Relaxed structures from a DFT study of gaseous Nb(NtBu)F2; name: (tert-butylimido)difluoroniobium

They can include metastable forms and fragments. An ion may have rearranged or come apart. Learned potentials proposed many of the starting structures.

The neutral form of Nb(NtBu)F2 (4 C, 2 F, 9 H, 1 N and 1 Nb atoms, doublet), relaxed in ωB97X-D3(BJ):
17
pbc="F F F"
Nb 0.444 -2.761 0.554
C 1.2 1.125 0.414
C -0.016 0.325 -0.073
C -1.279 0.751 0.688
C -0.21 0.504 -1.584
N 0.227 -1.075 0.21
H 1.057 2.199 0.217
H 1.346 0.982 1.495
H 2.112 0.794 -0.107
H -2.145 0.156 0.36
H -1.498 1.815 0.503
H -1.144 0.604 1.77
H 0.688 0.171 -2.129
H -1.066 -0.093 -1.935
H -0.396 1.561 -1.831
F 0.228 -3.886 -0.959
F 0.452 -3.172 2.407

The cation of Nb(NtBu)F2 (4 C, 2 F, 9 H, 1 N and 1 Nb atoms, charge +1, singlet), relaxed in ωB97X-D3(BJ):
17
pbc="F F F"
Nb 0.681 -2.705 0.571
C 1.248 1.225 0.339
C 0.069 0.324 -0.051
C -1.171 0.614 0.801
C -0.234 0.398 -1.551
N 0.476 -1.057 0.247
H 0.978 2.271 0.129
H 1.477 1.14 1.412
H 2.147 0.982 -0.247
H -1.998 -0.063 0.54
H -1.502 1.646 0.614
H -0.949 0.512 1.874
H 0.658 0.159 -2.149
H -1.046 -0.292 -1.825
H -0.553 1.42 -1.804
F 0.087 -3.556 -0.944
F -0.369 -3.02 2.045

The anion of Nb(NtBu)F2 (4 C, 2 F, 9 H, 1 N and 1 Nb atoms, charge -1, singlet), relaxed in ωB97X-D3(BJ):
17
pbc="F F F"
Nb 0.262 -2.517 1.356
C 1.285 1.08 -0.025
C -0.029 0.289 -0.155
C -1.179 1.094 0.478
C -0.335 0.036 -1.641
N 0.105 -0.97 0.517
H 1.222 2.063 -0.527
H 1.519 1.235 1.04
H 2.112 0.504 -0.47
H -2.12 0.527 0.395
H -1.309 2.077 -0.012
H -0.974 1.254 1.548
H 0.478 -0.553 -2.094
H -1.264 -0.547 -1.736
H -0.447 0.984 -2.2
F 1.927 -3.468 1.115
F -1.252 -3.088 2.411
